Relaxed crystal structures

CaCr2O4 (Pnma), relaxed in r2SCAN+U:
{"group": "Pnma", "cell": {"a": 9.091, "b": 2.967, "c": 10.64}, "sites": [["Ca", "4c", 0.2403, 0.25, 0.1594], ["Cr", "4c", 0.0596, 0.25, 0.3871], ["Cr", "4c", 0.0836, 0.25, 0.899], ["O", "4c", 0.0827, 0.25, 0.573], ["O", "4c", 0.2977, 0.25, 0.8389], ["O", "4c", 0.3833, 0.25, 0.5251], ["O", "4c", 0.4726, 0.25, 0.2852]]}

Cs2CrO4 (Pnma), relaxed in r2SCANh:
{"group": "Pnma", "cell": {"a": 8.437, "b": 6.286, "c": 11.197}, "sites": [["Cs", "4c", 0.6688, 0.25, 0.4103], ["Cs", "4c", 0.9848, 0.25, 0.6952], ["Cr", "4c", 0.2356, 0.25, 0.42], ["O", "4c", 0.0427, 0.25, 0.4124], ["O", "4c", 0.2921, 0.25, 0.56], ["O", "8d", 0.3051, 0.0371, 0.3546]]}

Cs2CrO4 (C2/m), relaxed in r2SCAN+U:
{"group": "C2/m", "cell": {"a": 13.304, "b": 6.221, "c": 8.293, "beta": 118.3}, "sites": [["Cs", "4i", 0.5352, 0, 0.2538], ["Cs", "4i", 0.8512, 0, 0.2543], ["Cr", "4i", 0.1834, 0, 0.2141], ["O", "4i", 0.3238, 0, 0.3377], ["O", "4i", 0.1222, 0, 0.3461], ["O", "8j", 0.1456, 0.2159, 0.0845]]}

Rb2CrO4 (Pnma), relaxed in r2SCAN+U:
{"group": "Pnma", "cell": {"a": 8.008, "b": 6.042, "c": 10.716}, "sites": [["Rb", "4c", 0.6674, 0.25, 0.4107], ["Rb", "4c", 0.984, 0.25, 0.6965], ["Cr", "4c", 0.2332, 0.25, 0.4214], ["O", "4c", 0.0289, 0.25, 0.4139], ["O", "4c", 0.2948, 0.25, 0.568], ["O", "8d", 0.307, 0.0279, 0.3524]]}

Cs2CrO4 (P-3m1), relaxed in r2SCAN+U:
{"group": "P-3m1", "cell": {"a": 6.407, "c": 8.747}, "sites": [["Cs", "1a", 0, 0, 0], ["Cs", "1b", 0, 0, 0.5], ["Cs", "2d", "1/3", "2/3", 0.8081], ["Cr", "2d", "1/3", "2/3", 0.2927], ["O", "2d", "1/3", "2/3", 0.4784], ["O", "6i", 0.1936, 0.8064, 0.2285]]}

Na2CrO4 (R-3), relaxed in r2SCAN+U:
{"group": "R-3", "cell": {"a": 14.789, "c": 9.929}, "sites": [["Na", "18f", 0.2116, 0.9662, 0.4244], ["Na", "18f", 0.1503, 0.939, 0.0964], ["Cr", "18f", 0.191, 0.9571, 0.7517], ["O", "18f", 0.2333, 0.0765, 0.6967], ["O", "18f", 0.2923, 0.9541, 0.8127], ["O", "18f", 0.1075, 0.9364, 0.8726], ["O", "18f", 0.1387, 0.8738, 0.6259]]}

Rb2CrO4 (Fddd), relaxed in r2SCAN+U:
{"group": "Fddd", "origin": 2, "cell": {"a": 6.954, "b": 14.614, "c": 11.117}, "sites": [["Rb", "16g", 0.125, 0.125, 0.4446], ["Cr", "8a", 0.125, 0.125, 0.125], ["O", "32h", 0.9885, 0.0612, 0.212]]}
